Relaxed point defects in Li3InGeSe5 (Pna21)

Each is one defect in a periodic cell, named by the atoms that it adds and removes. Nearby atoms may have rearranged, and its site needn't be the most stable one. Unless it was free, the lattice is the bulk crystal's, which may come from another functional.

One Se vacancy (Ge8In8Li24Se39, charge +2), loosely relaxed in r2SCAN:
79
Lattice="-7.1865 0 6.682 -7.1865 0 -6.682 0 -20.7201 0" pbc="T T T"
Se -9.353 -1.824 -4.357
Se -6.034 -20.462 -4.291
Se -6.3 -12.632 -4.272
Se -6.161 -8.257 -4.294
Se -9.638 -10.55 -4.198
Se -5.97 -16.623 -4.143
Se -9.655 -14.415 -4.124
Se -9.627 -6.155 -3.866
Li -5.066 -10.57 -3.746
Ge -4.82 -18.622 -3.516
Ge -8.471 -12.433 -3.494
Li -8.474 -16.591 -3.411
Li -4.84 -14.471 -3.375
Li -8.37 -20.415 -3.235
Li -8.46 -8.522 -3.179
Li -4.632 -1.395 -3.127
In -4.206 -7.549 -2.778
In -9.544 -3.83 -2.799
Se -11.972 -18.671 -1.057
Se -4.829 -18.688 -1.092
Se -1.204 -12.399 -1.057
Se -8.437 -12.346 -1.073
Se -4.563 -9.753 -1.148
Se -11.391 -2.477 -1.135
Se -8.402 -16.679 -0.872
Se -1.215 -16.698 -0.862
Se -11.992 -14.378 -0.893
Se -4.799 -14.388 -0.868
Se -1.14 -0.227 -0.887
Se -0.977 -8.199 -0.755
Se -11.947 -10.168 -0.716
Se -8.14 -8.268 -0.694
Se -4.577 -2.067 -0.733
Se -8.329 -0.18 -0.701
Se -12.001 -6.338 -0.628
Se -4.817 -6.192 -0.616
Se -8.185 -4.076 -0.587
Se -1.326 -4.126 -0.607
Li -13.177 -4.131 -0.433
Li -6.056 -12.292 -0.165
Li -13.074 -0.087 -0.176
Li -2.444 -18.85 -0.086
In -5.948 -16.568 -0.082
In -13.13 -16.547 -0.089
In -9.536 -14.499 -0.103
In -2.343 -14.526 -0.066
Li -13.232 -12.285 -0.07
Ge -2.348 -2.009 -0.077
Li -9.631 -18.781 -0.015
Li -2.226 -10.286 -0.017
Ge -13.161 -8.339 0.001
Ge -5.954 -8.205 0.023
Li -5.888 -0.001 0.036
Li -9.505 -10.278 0.079
Li -9.489 -6.288 0.069
Ge -9.345 -2.092 0.06
Li -5.775 -3.999 0.202
Li -2.367 -6.313 0.288
Se -2.619 -18.575 2.435
Se -6.277 -12.379 2.377
Se -5.81 -8.539 2.393
Se -9.643 -2.109 2.431
Se -6.061 -20.427 2.518
Se -9.799 -18.6 2.479
Se -5.97 -16.613 2.544
Se -9.572 -14.39 2.529
Se -9.666 -10.498 2.587
Se -9.433 -6.544 2.609
Se -6.037 -4.087 2.739
Li -4.661 -1.659 3.033
Ge -4.8 -18.602 3.21
Li -4.949 -14.369 3.247
Ge -8.45 -12.391 3.214
Li -8.479 -20.607 3.286
Li -8.455 -16.611 3.287
Li -8.125 -8.65 3.412
In -4.951 -6.354 3.418
Li -4.768 -10.661 3.476
In -8.546 -4.261 3.457

One Se vacancy (Ge8In8Li24Se39, charge -2), loosely relaxed in r2SCAN:
79
Lattice="-7.1865 0 6.682 -7.1865 0 -6.682 0 -20.7201 0" pbc="T T T"
Se -9.557 -2.051 -4.347
Se -9.512 -10.44 -4.156
Se -9.536 -6.346 -4.176
Se -5.998 -20.55 -4.122
Se -9.79 -18.588 -4.138
Se -5.955 -16.66 -4.064
Se -9.509 -14.345 -4.094
Se -6.147 -12.337 -4.145
Se -5.903 -4.271 -4.073
Ge -4.813 -18.701 -3.411
Li -4.868 -14.374 -3.354
Ge -8.359 -12.3 -3.441
In -5.193 -6.955 -3.356
In -8.336 -4.192 -3.424
Li -4.754 -2.076 -3.407
Li -8.462 -20.664 -3.333
Li -8.462 -16.59 -3.318
Li -4.859 -10.198 -3.328
Li -8.13 -8.357 -3.341
Se -12.025 -18.715 -0.986
Se -4.84 -18.694 -0.976
Se -8.393 -12.342 -1.006
Se -1.243 -12.306 -1.007
Se -11.953 -10.225 -0.856
Se -8.426 -16.651 -0.766
Se -1.237 -16.666 -0.776
Se -12.02 -14.382 -0.778
Se -4.822 -14.365 -0.792
Se -4.798 -10.126 -0.8
Se -8.12 -8.173 -0.824
Se -12.007 -6.342 -0.771
Se -8.416 -4.046 -0.759
Se -11.771 -2.111 -0.8
Se -4.567 -2.105 -0.841
Se -8.38 -0.181 -0.796
Se -1.187 -0.187 -0.791
Se -1.201 -4.059 -0.749
Se -4.778 -6.26 -0.607
Li -9.575 -10.166 -0.128
Li -2.371 -10.096 -0.061
Li -2.307 -6.377 -0.056
Ge -9.563 -2.068 -0.075
Ge -2.368 -2.085 -0.092
Li -9.641 -18.863 0.014
Li -2.457 -18.872 0.017
In -13.13 -16.577 -0.02
In -5.948 -16.55 -0.015
In -9.544 -14.43 -0.01
In -2.336 -14.43 -0.046
Li -13.21 -12.144 -0.015
Li -6.045 -12.138 -0.004
Ge -5.926 -8.219 -0.004
Li -9.59 -6.256 0.023
Li -5.919 -4.116 0.014
Li -13.136 -0.15 0.02
Li -5.941 -0.148 -0.01
Li -13.031 -4.189 0.074
Ge -13.216 -8.394 0.213
Se -9.525 -2.052 2.343
Se -9.617 -10.533 2.445
Se -5.967 -8.367 2.387
Se -6.001 -20.529 2.534
Se -9.795 -18.603 2.543
Se -6.221 -12.48 2.494
Se -9.737 -6.366 2.532
Se -6.004 -4.058 2.545
Se -5.94 -16.643 2.624
Se -9.553 -14.39 2.617
Ge -8.415 -12.325 3.241
Ge -4.811 -18.69 3.26
Li -8.373 -8.378 3.274
In -8.486 -4.31 3.279
Li -4.752 -1.962 3.347
Li -8.455 -20.668 3.362
Li -8.454 -16.609 3.355
Li -4.835 -14.395 3.359
Li -4.805 -10.44 3.37
In -4.815 -6.238 3.365
Se -8.167 -8.27 5.73

One Se vacancy (Ge8In8Li24Se39, charge +1, atomic moments summing to 0.6 μB), loosely relaxed in r2SCAN:
79
Lattice="-7.1865 0 6.682 -7.1865 0 -6.682 0 -20.7201 0" pbc="T T T"
Se -9.258 -1.846 -4.389
Se -5.998 -20.478 -4.266
Se -6.081 -8.198 -4.286
Se -9.804 -18.549 -4.231
Se -6.31 -12.62 -4.243
Se -9.638 -10.541 -4.173
Se -5.982 -16.631 -4.128
Se -9.664 -14.409 -4.104
Se -9.613 -6.162 -3.898
Li -5.136 -10.533 -3.589
Ge -4.809 -18.621 -3.501
Ge -8.482 -12.416 -3.462
Li -8.479 -16.567 -3.387
Li -8.366 -20.414 -3.261
Li -4.869 -14.46 -3.345
Li -8.347 -8.537 -3.213
Li -4.61 -1.484 -3.136
In -9.533 -3.853 -2.82
In -3.861 -7.87 -2.731
Se -11.339 -2.451 -1.168
Se -4.826 -18.68 -1.075
Se -11.987 -18.669 -1.043
Se -1.246 -12.37 -1.02
Se -8.47 -12.339 -1.036
Se -8.417 -16.664 -0.852
Se -12.013 -14.378 -0.869
Se -4.8 -10.119 -0.942
Se -1.165 -0.192 -0.898
Se -1.235 -16.672 -0.838
Se -4.826 -14.374 -0.834
Se -1.051 -8.205 -0.788
Se -12.009 -10.2 -0.74
Se -8.198 -8.293 -0.718
Se -12.021 -6.387 -0.677
Se -4.834 -6.359 -0.672
Se -1.296 -4.113 -0.668
Se -4.565 -2.108 -0.713
Se -8.301 -0.126 -0.734
Li -13.139 -4.16 -0.611
Se -8.119 -4.024 -0.633
Li -13.116 -0.072 -0.156
Li -2.45 -18.831 -0.069
In -5.957 -16.557 -0.075
In -13.15 -16.54 -0.074
In -9.553 -14.481 -0.068
Li -6.092 -12.238 -0.104
Ge -2.321 -2.028 -0.101
Li -9.633 -18.777 -0.018
In -2.367 -14.493 -0.045
Li -13.267 -12.271 -0.045
Li -2.367 -10.265 -0.019
Ge -13.221 -8.372 0.033
Ge -6.001 -8.32 -0.005
Li -9.472 -6.255 -0.016
Ge -9.299 -2.058 0.025
Li -5.871 -0.027 0.023
Li -9.591 -10.246 0.091
Li -2.407 -6.302 0.241
Li -5.685 -4.144 0.208
Se -6.296 -12.405 2.427
Se -5.859 -8.547 2.391
Se -9.571 -2.013 2.397
Se -6.029 -20.44 2.518
Se -9.793 -18.551 2.477
Se -9.389 -6.352 2.469
Se -5.982 -16.616 2.559
Se -9.61 -14.38 2.558
Se -9.694 -10.458 2.628
Se -5.919 -4.028 2.76
Li -4.566 -1.648 2.996
Ge -4.802 -18.602 3.218
Ge -8.473 -12.362 3.243
Li -8.454 -20.552 3.273
Li -8.47 -16.566 3.313
Li -4.955 -14.371 3.273
Li -8.162 -8.481 3.338
In -4.943 -6.38 3.387
In -8.467 -4.2 3.371
Li -4.798 -10.627 3.459

One Se vacancy (Ge8In8Li24Se39, charge -1, atomic moments summing to 0.6 μB), relaxed in r2SCAN:
79
Lattice="-7.1865 0 6.682 -7.1865 0 -6.682 0 -20.7201 0" pbc="T T T"
Se -9.565 -2.044 -4.362
Se -9.8 -18.596 -4.151
Se -6.194 -12.385 -4.153
Se -9.574 -6.324 -4.193
Se -6.008 -20.544 -4.137
Se -5.949 -16.659 -4.068
Se -9.525 -14.38 -4.069
Se -9.598 -10.509 -4.129
Se -5.928 -4.234 -4.126
In -5.147 -6.815 -3.595
Ge -4.813 -18.699 -3.418
Ge -8.394 -12.344 -3.408
Li -8.319 -8.42 -3.371
In -8.374 -4.177 -3.421
Li -4.764 -2.013 -3.392
Li -8.466 -20.65 -3.338
Li -8.452 -16.619 -3.323
Li -4.865 -14.394 -3.344
Li -4.788 -10.416 -3.312
Se -12.025 -18.705 -0.992
Se -4.837 -18.704 -0.988
Se -8.397 -12.349 -0.98
Se -1.233 -12.325 -0.981
Se -8.119 -8.236 -0.866
Se -8.422 -16.667 -0.773
Se -1.235 -16.665 -0.778
Se -12.016 -14.369 -0.769
Se -4.822 -14.368 -0.786
Se -4.763 -10.161 -0.806
Se -4.819 -6.33 -0.809
Se -11.953 -6.24 -0.777
Se -1.228 -4.063 -0.769
Se -8.412 -4.049 -0.774
Se -11.772 -2.095 -0.835
Se -4.584 -2.114 -0.842
Se -8.379 -0.191 -0.803
Se -1.19 -0.191 -0.808
Se -11.939 -10.097 -0.676
Se -0.913 -8.194 -0.739
Ge -5.927 -8.27 -0.07
Li -2.374 -6.284 -0.054
Ge -9.571 -2.064 -0.096
Ge -2.381 -2.068 -0.11
Li -9.645 -18.868 0.009
Li -2.457 -18.867 0.007
In -13.137 -16.572 -0.02
In -5.944 -16.566 -0.02
In -9.54 -14.459 -0.011
In -2.343 -14.456 -0.023
Li -6.028 -12.177 0.03
Li -13.212 -12.139 -0.004
Li -9.513 -10.185 -0.024
Li -2.335 -10.137 -0.007
Li -9.502 -6.283 0.006
Li -13.087 -4.1 0.026
Li -5.905 -4.148 -0.048
Li -13.135 -0.129 0.009
Li -5.944 -0.138 -0.009
Ge -13.099 -8.199 0.234
Se -9.556 -2.065 2.326
Se -5.945 -8.362 2.351
Se -6.012 -20.527 2.526
Se -9.798 -18.61 2.534
Se -9.549 -10.497 2.531
Se -9.671 -6.439 2.524
Se -6.034 -4.072 2.5
Se -5.951 -16.649 2.616
Se -9.54 -14.379 2.622
Se -6.18 -12.44 2.557
Li -8.461 -20.666 3.344
Ge -4.816 -18.688 3.257
Ge -8.386 -12.347 3.273
In -4.842 -6.224 3.331
In -8.518 -4.287 3.267
Li -4.769 -1.944 3.314
Li -8.457 -16.621 3.353
Li -4.844 -14.424 3.364
Li -8.296 -8.413 3.419
Li -4.837 -10.41 3.481

One Li vacancy (Ge8In8Li23Se40, charge -1), loosely relaxed in r2SCAN:
79
Lattice="-7.1865 0 6.682 -7.1865 0 -6.682 0 -20.7201 0" pbc="T T T"
Se -9.586 -2.039 -4.351
Se -5.929 -8.335 -4.343
Se -5.996 -4.063 -4.29
Se -6.001 -20.546 -4.179
Se -6.203 -12.477 -4.152
Se -9.797 -18.601 -4.148
Se -5.953 -16.68 -4.061
Se -9.549 -14.415 -4.06
Se -9.596 -10.54 -4.141
Se -9.571 -6.309 -4.127
Li -8.451 -20.663 -3.363
Ge -4.809 -18.722 -3.427
Ge -8.405 -12.382 -3.42
Li -8.304 -8.438 -3.356
In -4.855 -6.149 -3.396
In -8.374 -4.131 -3.372
Li -4.737 -1.976 -3.429
Li -8.448 -16.64 -3.318
Li -4.863 -14.452 -3.318
Li -4.857 -10.436 -3.324
Se -12.032 -18.757 -0.987
Se -4.843 -18.739 -0.993
Se -8.43 -12.367 -0.988
Se -1.241 -12.365 -0.987
Se -4.549 -2.143 -0.888
Se -8.424 -16.694 -0.774
Se -1.235 -16.698 -0.777
Se -12.021 -14.408 -0.77
Se -4.827 -14.4 -0.771
Se -4.798 -10.152 -0.791
Se -11.942 -10.136 -0.818
Se -0.989 -8.261 -0.812
Se -8.16 -8.19 -0.82
Se -4.776 -6.291 -0.755
Se -11.743 -2.314 -0.754
Se -8.365 -0.2 -0.832
Se -1.191 -0.167 -0.78
Se -12.139 -6.206 -0.703
Se -8.354 -4.057 -0.744
Se -1.093 -3.982 -0.726
Ge -13.144 -8.273 -0.094
Ge -5.961 -8.266 -0.072
Ge -9.562 -2.064 -0.103
Ge -2.358 -2.069 -0.105
Li -13.1 -0.277 -0.05
Li -9.645 -18.901 0
Li -2.473 -18.88 0.018
In -13.133 -16.622 -0.009
In -5.948 -16.607 -0.013
In -9.546 -14.498 -0.01
In -2.35 -14.5 -0.013
Li -13.224 -12.178 0.002
Li -6.056 -12.205 0.015
Li -9.514 -10.195 -0.009
Li -2.358 -10.221 0.004
Li -9.604 -6.203 -0.014
Li -2.242 -6.192 -0.005
Li -5.888 -4.091 -0.009
Li -5.935 -0.19 -0.008
Se -5.951 -8.307 2.35
Se -9.512 -1.996 2.336
Se -5.992 -20.559 2.537
Se -9.796 -18.606 2.523
Se -6.204 -12.478 2.537
Se -9.601 -10.543 2.532
Se -9.562 -6.287 2.545
Se -5.965 -4.022 2.508
Se -5.957 -16.682 2.619
Se -9.551 -14.414 2.623
Ge -4.808 -18.715 3.266
Ge -8.407 -12.381 3.263
Li -4.86 -10.429 3.343
Li -8.333 -8.433 3.343
Li -8.436 -20.629 3.377
Li -8.453 -16.643 3.361
Li -4.863 -14.456 3.366
In -4.832 -6.169 3.379
In -8.409 -4.116 3.361
Li -4.734 -1.929 3.44

One Ge vacancy (Ge7In8Li24Se40, charge -4), loosely relaxed in r2SCAN:
79
Lattice="-7.1865 0 6.682 -7.1865 0 -6.682 0 -20.7201 0" pbc="T T T"
Se -6.339 -12.636 -4.308
Se -6.021 -8.431 -4.296
Se -9.498 -2.091 -4.292
Se -9.709 -10.675 -4.226
Se -9.645 -6.338 -4.218
Se -5.994 -20.586 -4.136
Se -9.812 -18.647 -4.101
Se -9.628 -14.516 -4.083
Se -5.955 -4.147 -4.056
Se -5.934 -16.681 -4.033
Li -4.833 -10.684 -3.458
Ge -4.807 -18.728 -3.366
Ge -8.499 -12.472 -3.434
Li -8.435 -20.658 -3.31
Li -8.507 -8.551 -3.332
In -8.424 -4.311 -3.311
Li -4.759 -1.969 -3.283
Li -8.462 -16.645 -3.237
Li -4.884 -14.291 -3.15
In -4.813 -6.383 -3.181
Se -4.902 -18.728 -0.997
Se -8.356 -12.403 -1.042
Se -4.682 -10.847 -0.989
Se -8.198 -8.171 -0.993
Se -12.05 -18.703 -0.936
Se -1.301 -16.633 -0.762
Se -11.956 -14.443 -0.817
Se -11.754 -2.159 -0.789
Se -8.371 -0.225 -0.765
Se -1.229 -0.196 -0.755
Se -8.269 -16.647 -0.71
Se -4.828 -13.339 -0.749
Se -11.916 -10.24 -0.735
Se -1.017 -8.351 -0.739
Se -4.665 -6.555 -0.704
Se -12.09 -6.349 -0.68
Se -8.438 -4.154 -0.675
Se -1.165 -4.044 -0.745
Se -4.591 -2.2 -0.734
In -5.606 -16.103 -0.18
In -2.544 -14.378 -0.059
Li -2.362 -10.489 -0.108
Li -9.37 -10.114 -0.118
Li -6.01 -8.692 -0.083
Li -2.309 -6.279 -0.072
Ge -9.54 -2.11 -0.056
Li -9.609 -18.765 -0.021
Li -2.539 -18.816 0.009
In -13.2 -16.531 0.006
In -9.472 -14.483 -0.032
Li -13.132 -12.295 -0.049
Ge -13.174 -8.42 -0.024
Li -9.587 -6.499 -0.049
Li -5.782 -4.429 -0.001
Ge -2.377 -2.094 -0.04
Li -13.125 -0.136 0.009
Li -5.918 -0.132 0.045
Li -13.083 -4.142 0.097
Se -6.275 -12.584 2.374
Se -5.97 -8.529 2.443
Se -9.547 -2.082 2.38
Se -9.797 -18.647 2.534
Se -9.567 -10.573 2.466
Se -9.567 -6.41 2.512
Se -5.977 -20.599 2.606
Se -5.986 -16.728 2.597
Se -9.643 -14.417 2.609
Se -5.935 -4.164 2.577
Ge -8.385 -12.412 3.233
Ge -4.85 -18.669 3.297
Li -8.47 -16.605 3.342
Li -4.939 -14.487 3.335
In -8.405 -4.272 3.277
Li -4.719 -2 3.345
Li -8.435 -20.656 3.364
Li -4.94 -10.575 3.403
Li -8.245 -8.563 3.407
In -4.918 -6.495 3.359
Se -8.217 -12.476 5.648

One Ge vacancy (Ge7In8Li24Se40, charge -3, atomic moments summing to 0.6 μB), relaxed in r2SCAN:
79
Lattice="-7.1865 0 6.682 -7.1865 0 -6.682 0 -20.7201 0" pbc="T T T"
Se -6.417 -12.699 -4.266
Se -6.055 -8.318 -4.324
Se -9.498 -2.07 -4.348
Se -9.757 -10.675 -4.171
Se -9.575 -6.347 -4.207
Se -5.924 -4.079 -4.166
Se -5.997 -20.55 -4.12
Se -9.815 -18.626 -4.104
Se -5.944 -16.65 -4.011
Se -9.7 -14.52 -3.994
Li -5.172 -10.618 -3.496
Ge -4.818 -18.689 -3.394
Ge -8.558 -12.465 -3.358
In -8.371 -4.261 -3.381
Li -8.451 -20.665 -3.322
Li -8.472 -16.631 -3.256
Li -8.514 -8.559 -3.255
In -4.755 -6.284 -3.26
Li -4.723 -1.96 -3.343
Li -4.891 -14.317 -3.153
Se -4.461 -10.692 -1.166
Se -4.823 -18.723 -0.967
Se -1.071 -12.539 -0.953
Se -8.291 -12.381 -0.966
Se -12.035 -18.698 -0.942
Se -8.159 -8.413 -0.91
Se -11.962 -14.422 -0.802
Se -0.994 -8.324 -0.811
Se -4.696 -6.333 -0.769
Se -1.165 -4.047 -0.786
Se -11.724 -2.124 -0.829
Se -4.555 -2.096 -0.799
Se -8.35 -0.209 -0.788
Se -1.17 -0.185 -0.782
Se -8.409 -16.71 -0.713
Se -1.254 -16.687 -0.708
Se -11.961 -10.246 -0.69
Se -12.017 -6.345 -0.729
Se -8.385 -4.124 -0.738
Se -4.9 -14.298 -0.641
Li -5.798 -8.586 -0.284
Li -9.473 -6.575 -0.166
Li -2.335 -6.293 -0.078
Ge -9.513 -2.113 -0.096
Ge -2.343 -2.081 -0.091
Li -9.637 -18.872 0.03
Li -2.451 -18.864 0.043
In -13.159 -16.532 0.026
In -5.919 -16.54 -0.01
In -9.479 -14.435 0.016
Li -13.161 -12.288 0.006
Li -2.296 -10.422 -0.016
Li -9.487 -10.166 0.029
Ge -13.172 -8.36 -0.047
Li -5.781 -4.254 -0.036
Li -13.055 -4.145 -0.007
Li -13.1 -0.144 0.016
Li -5.921 -0.124 0.044
In -2.434 -14.469 0.066
Se -5.908 -8.502 2.333
Se -9.514 -2.08 2.33
Se -6.36 -12.442 2.376
Se -9.526 -6.396 2.422
Se -5.899 -4.135 2.547
Se -5.989 -20.567 2.586
Se -9.795 -18.628 2.565
Se -6.004 -16.698 2.65
Se -9.652 -14.419 2.65
Se -9.747 -10.543 2.73
In -8.368 -4.273 3.238
Ge -4.836 -18.687 3.312
Li -5.014 -14.341 3.316
Ge -8.456 -12.384 3.309
Li -8.187 -8.523 3.322
In -4.871 -6.469 3.308
Li -4.705 -1.989 3.311
Li -8.445 -20.672 3.36
Li -8.508 -16.598 3.415
Li -4.984 -10.484 3.466

One In vacancy (Ge8In7Li24Se40, charge -3), loosely relaxed in r2SCAN:
79
Lattice="-7.1865 0 6.682 -7.1865 0 -6.682 0 -20.7201 0" pbc="T T T"
Se -5.925 -8.375 -4.306
Se -9.506 -1.982 -4.314
Se -5.981 -20.577 -4.183
Se -9.796 -18.63 -4.158
Se -5.982 -16.71 -4.152
Se -6.23 -12.497 -4.182
Se -9.591 -10.553 -4.158
Se -9.55 -14.434 -4.124
Se -9.531 -6.322 -4.09
Se -5.934 -4.037 -4.095
Ge -8.432 -12.467 -3.42
Li -8.363 -20.503 -3.329
Ge -4.805 -18.695 -3.339
Li -4.825 -10.594 -3.321
Li -8.316 -8.557 -3.316
In -4.82 -6.235 -3.343
In -8.417 -4.1 -3.333
Li -4.722 -1.792 -3.287
Li -8.448 -16.675 -3.184
Li -4.91 -14.514 -3.179
Se -4.994 -18.502 -1.057
Se -11.99 -18.714 -0.985
Se -8.497 -12.393 -1.017
Se -1.186 -12.405 -1.012
Se -1.255 -16.664 -0.874
Se -12.021 -14.436 -0.871
Se -11.945 -10.173 -0.807
Se -4.796 -10.202 -0.783
Se -8.165 -8.229 -0.792
Se -0.98 -8.244 -0.775
Se -11.743 -2.13 -0.801
Se -4.586 -2.097 -0.769
Se -8.333 -0.166 -0.784
Se -1.214 -0.138 -0.809
Se -8.149 -16.65 -0.719
Se -4.917 -14.457 -0.725
Se -12.016 -6.302 -0.699
Se -4.817 -6.3 -0.705
Se -8.41 -4.049 -0.704
Se -1.229 -4.032 -0.711
Li -9.583 -18.59 -0.072
In -13.185 -16.608 -0.054
In -9.533 -14.713 -0.127
In -2.548 -14.525 -0.127
Li -6.071 -12.392 -0.065
Ge -13.145 -8.357 -0.061
Ge -5.958 -8.353 -0.069
Ge -9.541 -1.972 -0.071
Ge -2.378 -1.969 -0.075
Li -5.825 -20.604 0.02
Li -2.683 -18.699 -0.037
Li -13.209 -12.359 -0.026
Li -2.32 -10.359 -0.005
Li -9.494 -10.31 0.036
Li -9.508 -6.259 0.04
Li -2.314 -6.256 0.04
Li -13.105 -4.061 0.04
Li -5.918 -4.061 0.036
Li -13.11 -0.038 0
Se -5.945 -16.777 2.422
Se -5.936 -8.359 2.373
Se -9.536 -1.983 2.373
Se -9.818 -18.605 2.471
Se -6.23 -12.478 2.492
Se -5.955 -20.583 2.571
Se -9.621 -14.38 2.572
Se -9.593 -10.525 2.559
Se -9.525 -6.317 2.591
Se -5.936 -4.03 2.585
Li -8.341 -16.632 3.245
Li -4.936 -14.631 3.239
Li -8.378 -20.49 3.293
Ge -4.846 -18.596 3.253
Ge -8.42 -12.448 3.257
Li -4.828 -10.561 3.324
In -4.826 -6.229 3.344
In -8.418 -4.089 3.34
Li -8.312 -8.534 3.382
Li -4.681 -1.805 3.374

One In vacancy (Ge8In7Li24Se40, charge -2, atomic moments summing to 0.6 μB), loosely relaxed in r2SCAN:
79
Lattice="-7.1865 0 6.682 -7.1865 0 -6.682 0 -20.7201 0" pbc="T T T"
Se -5.939 -8.371 -4.307
Se -9.504 -1.982 -4.311
Se -5.953 -20.56 -4.171
Se -5.961 -16.714 -4.173
Se -6.235 -12.522 -4.162
Se -9.602 -10.561 -4.159
Se -9.759 -18.589 -4.144
Se -9.584 -14.446 -4.101
Se -9.53 -6.322 -4.09
Se -5.932 -4.037 -4.092
Ge -8.443 -12.458 -3.427
Li -8.358 -20.527 -3.341
Ge -4.768 -18.694 -3.349
Li -8.383 -16.627 -3.251
Li -4.939 -14.563 -3.256
Li -4.856 -10.558 -3.332
Li -8.324 -8.543 -3.315
In -4.82 -6.235 -3.339
In -8.412 -4.104 -3.328
Li -4.712 -1.81 -3.286
Se -4.962 -18.441 -1.066
Se -11.951 -18.677 -1.013
Se -1.308 -12.46 -0.993
Se -8.502 -12.381 -1.015
Se -1.254 -16.697 -0.891
Se -12.012 -14.434 -0.869
Se -4.998 -14.488 -0.756
Se -11.983 -10.208 -0.785
Se -4.801 -10.211 -0.786
Se -8.17 -8.238 -0.788
Se -0.989 -8.25 -0.781
Se -11.735 -2.114 -0.793
Se -4.574 -2.08 -0.764
Se -8.317 -0.174 -0.797
Se -1.197 -0.136 -0.792
Se -8.134 -16.584 -0.738
Se -12.012 -6.321 -0.702
Se -4.818 -6.32 -0.7
Se -8.405 -4.045 -0.7
Se -1.22 -4.03 -0.71
In -13.181 -16.603 -0.067
In -9.545 -14.632 -0.091
In -2.564 -14.623 -0.081
Ge -13.156 -8.359 -0.06
Ge -5.966 -8.358 -0.061
Ge -9.533 -1.979 -0.065
Ge -2.366 -1.978 -0.068
Li -5.806 -20.593 -0.005
Li -2.649 -18.755 -0.028
Li -9.53 -18.667 -0.041
Li -13.276 -12.364 -0.023
Li -6.116 -12.349 -0.003
Li -9.53 -10.287 0.03
Li -2.335 -10.327 -0.005
Li -9.505 -6.257 0.043
Li -2.31 -6.253 0.043
Li -13.09 -4.065 0.042
Li -5.906 -4.06 0.035
Li -13.089 -0.024 -0.004
Se -5.905 -16.768 2.326
Se -5.935 -8.367 2.375
Se -9.523 -1.979 2.375
Se -9.775 -18.597 2.477
Se -6.255 -12.486 2.543
Se -5.937 -20.552 2.553
Se -9.629 -14.407 2.586
Se -9.613 -10.535 2.562
Se -9.527 -6.32 2.591
Se -5.935 -4.03 2.585
Ge -4.818 -18.589 3.226
Li -8.312 -16.616 3.231
Li -8.364 -20.514 3.318
Li -4.967 -14.611 3.257
Ge -8.46 -12.446 3.267
Li -4.84 -10.546 3.349
In -4.823 -6.226 3.341
In -8.414 -4.096 3.341
Li -8.314 -8.526 3.376
Li -4.684 -1.812 3.375

One interstitial Se atom (Ge8In8Li24Se41, charge -2), loosely relaxed in r2SCAN:
81
Lattice="-7.1865 0 6.682 -7.1865 0 -6.682 0 -20.7201 0" pbc="T T T"
Se -6.809 -8.146 -4.508
Se -9.799 -6.227 -4.247
Se -9.443 -1.972 -4.249
Se -5.931 -20.516 -4.104
Se -9.721 -18.617 -4.112
Se -6.197 -12.377 -4.057
Se -5.888 -16.654 -4.014
Se -9.428 -14.538 -4.017
Se -5.942 -4.135 -4.02
Li -5.036 -10.027 -3.609
In -4.786 -6.525 -3.584
Ge -4.736 -18.675 -3.379
Ge -8.431 -12.407 -3.412
Li -8.969 -8.54 -3.388
Li -8.347 -20.608 -3.315
Li -8.339 -16.698 -3.265
Li -4.768 -14.369 -3.347
In -8.426 -4.238 -3.337
Li -4.7 -1.966 -3.332
Se -1.211 -8.277 -1.106
Se -1.104 -12.497 -0.961
Se -8.528 -12.293 -0.974
Se -4.866 -10.171 -0.978
Se -8.21 -8.197 -0.977
Se -11.929 -18.705 -0.947
Se -4.769 -18.708 -0.948
Se -12.212 -10.186 -0.938
Se -4.85 -6.333 -0.911
Se -4.745 -14.395 -0.789
Se -12.192 -6.338 -0.837
Se -11.729 -2.072 -0.761
Se -4.469 -2.086 -0.793
Se -8.267 -0.203 -0.828
Se -8.335 -16.688 -0.747
Se -1.17 -16.74 -0.727
Se -11.952 -14.406 -0.707
Se -8.506 -4.116 -0.682
Se -1.129 -0.109 -0.734
Se -1.072 -3.912 -0.626
Li -2.398 -10.323 -0.217
Ge -13.46 -8.338 -0.158
Ge -6.015 -8.302 -0.221
Li -2.346 -6.235 -0.178
Li -5.936 -4.11 -0.109
Ge -9.511 -2.02 -0.056
Li -9.54 -18.884 0.013
In -13.079 -16.59 0.038
In -5.873 -16.551 0.015
In -2.289 -14.515 0.041
Li -6.089 -12.195 -0.043
Li -9.77 -10.078 0.047
Ge -2.291 -1.988 0.023
Li -13.074 -0.092 0.049
Li -5.861 -0.143 0.046
Li -2.42 -18.84 0.065
In -9.471 -14.49 0.054
Li -13.191 -12.234 0.115
Li -12.994 -4.083 0.151
Li -9.678 -6.511 0.289
Se -10.751 -8.378 1.76
Se -6.07 -8.301 2.203
Se -9.542 -1.722 2.346
Se -2.613 -10.765 2.371
Se -5.867 -3.782 2.447
Se -9.743 -18.573 2.527
Se -6.084 -12.712 2.457
Se -5.943 -20.51 2.582
Se -9.515 -10.84 2.563
Se -5.851 -16.655 2.661
Se -9.475 -14.678 2.654
Se -9.385 -5.774 2.713
Li -8.563 -8.346 3.021
Li -5.076 -10.509 3.243
Ge -4.732 -18.68 3.307
Ge -8.277 -12.632 3.257
In -5.067 -6.111 3.25
Li -8.359 -20.492 3.427
Li -8.315 -16.74 3.426
Li -4.685 -14.487 3.447
In -8.259 -3.711 3.417
Li -4.601 -1.818 3.413
